Relaxed structures: Fm-3m Ag(111) on P3121 AlPO4(0001)

6 cells of Ag(111) on 2 of AlPO4(0001), with [1-21] along [2-1-10]; the film is strained by −2.2% and −2.2% in the plane and +1.9% along its normal. The learned potential PET-MAD placed the film on the substrate, for up to three pairs of terminations. DFT then relaxed up to 6 Å on each side of the interface, with the rest of the substrate held and the rest of the film rigid, and the same atoms of each slab alone.

The interface (Ag30Al12O48P12), relaxed in r2SCAN+rVV10:
102
Lattice="-2.446 4.2365 0 -7.3379 -4.2365 0 0 0 46.08" pbc="T T F"
O -7.253 0.199 6.854
O -1.966 0.262 7.111
O -8.403 -1.627 8.236
O -3.708 -1.406 8.206
P -7.622 -0.267 8.177
Al -0.705 0.899 8.195
P -2.92 -0.179 8.267
O -6.313 -3.398 8.805
O -3.616 1.078 8.812
O -6.567 -0.412 9.3
O -1.594 -0.312 9.344
Al -6.031 -1.939 9.987
Al -3.649 2.307 10.031
O -4.549 -1.753 10.82
O -2.12 2.515 10.828
O -7.143 -2.449 11.26
O -4.676 1.803 11.333
P -6.07 1.966 11.912
P -1.183 1.973 11.9
O -6.548 0.618 12.434
O -1.656 0.618 12.434
O -8.492 -1.275 13.068
O -3.6 -1.275 13.068
Al -7.527 0 13.737
Al -2.635 0 13.737
O -6.046 -2.962 14.406
O -3.6 1.275 14.406
O -6.548 -0.618 15.04
O -1.656 -0.618 15.04
P -6.019 -1.952 15.551
P -3.573 2.284 15.551
O -4.599 -1.743 16.062
O -2.153 2.494 16.062
O -6.88 -2.48 16.696
O -4.434 1.756 16.696
Al -6.021 1.955 17.365
Al -1.129 1.955 17.365
O -6.642 0.482 18.034
O -1.75 0.481 18.034
O -8.421 -1.125 18.667
O -3.529 -1.125 18.667
P -7.529 0 19.179
P -2.638 0 19.179
O -5.975 -3.111 19.69
O -3.529 1.125 19.69
O -6.642 -0.482 20.323
O -1.75 -0.481 20.323
Al -6.021 -1.955 20.992
Al -3.575 2.282 20.992
O -4.434 -1.756 21.662
O -1.988 2.48 21.662
O -7.045 -2.494 22.295
O -4.599 1.743 22.295
P -6.009 2.004 22.825
P -1.127 1.952 22.814
O -1.613 0.611 23.351
O -6.54 0.684 23.404
O -8.499 -1.243 23.94
O -3.606 -1.179 23.924
Al -7.691 0.13 24.573
Al -2.646 0.076 24.668
O -6.329 -2.809 25.059
O -3.467 1.517 25.159
O -1.964 -0.638 26.089
O -6.752 -0.467 26.068
P -6.364 -2.037 26.394
P -3.737 2.27 26.481
O -4.884 -1.971 26.85
O -4.777 1.366 27.223
O -7.289 -2.596 27.393
O -2.549 2.494 27.351
Al -6.409 0.862 27.46
Ag -2.359 2.791 29.59
Ag -7.251 -2.87 29.661
Ag -4.792 -1.454 29.715
Ag -7.225 -0.035 29.717
Ag -2.365 -0.044 29.684
Ag -4.802 1.361 29.782
Ag -8.883 -0.067 32.028
Ag -1.528 1.368 32.024
Ag -6.431 -1.489 32.082
Ag -3.967 -0.071 32.091
Ag -6.424 1.347 32.132
Ag -3.96 2.769 32.059
Ag -5.592 -2.916 34.466
Ag -8.037 -1.503 34.466
Ag -3.146 -1.504 34.466
Ag -5.592 -0.091 34.466
Ag -0.7 -0.091 34.466
Ag -3.146 1.321 34.466
Ag -7.225 -2.912 36.858
Ag -4.779 -1.5 36.858
Ag -7.225 -0.088 36.858
Ag -2.333 -0.088 36.858
Ag -4.779 1.324 36.858
Ag -2.333 2.736 36.858
Ag -6.408 -1.502 39.265
Ag -8.854 -0.09 39.265
Ag -3.962 -0.09 39.265
Ag -6.408 1.323 39.265
Ag -1.516 1.323 39.265
Ag -3.962 2.735 39.265

The strained slab of Fm-3m Ag(111) alone (Ag30), relaxed in r2SCAN+rVV10:
30
Lattice="-2.446 4.2365 0 -7.3379 -4.2365 0 0 0 23.04" pbc="T T F"
Ag -7.293 -2.847 6.747
Ag -4.847 -1.435 6.747
Ag -7.293 -0.023 6.747
Ag -2.401 -0.023 6.746
Ag -4.847 1.389 6.747
Ag -2.401 2.801 6.747
Ag -6.471 -1.448 9.132
Ag -8.916 -0.035 9.132
Ag -4.025 -0.035 9.132
Ag -6.47 1.377 9.132
Ag -1.579 1.377 9.132
Ag -4.025 2.79 9.132
Ag -5.65 -2.872 11.522
Ag -8.096 -1.46 11.522
Ag -3.204 -1.46 11.522
Ag -5.65 -0.048 11.522
Ag -0.758 -0.048 11.522
Ag -3.204 1.364 11.522
Ag -7.283 -2.869 13.914
Ag -4.837 -1.457 13.914
Ag -7.283 -0.045 13.914
Ag -2.391 -0.045 13.914
Ag -4.837 1.368 13.914
Ag -2.391 2.78 13.914
Ag -6.466 -1.459 16.32
Ag -8.912 -0.046 16.32
Ag -4.02 -0.046 16.32
Ag -6.466 1.366 16.32
Ag -1.574 1.366 16.32
Ag -4.02 2.778 16.32
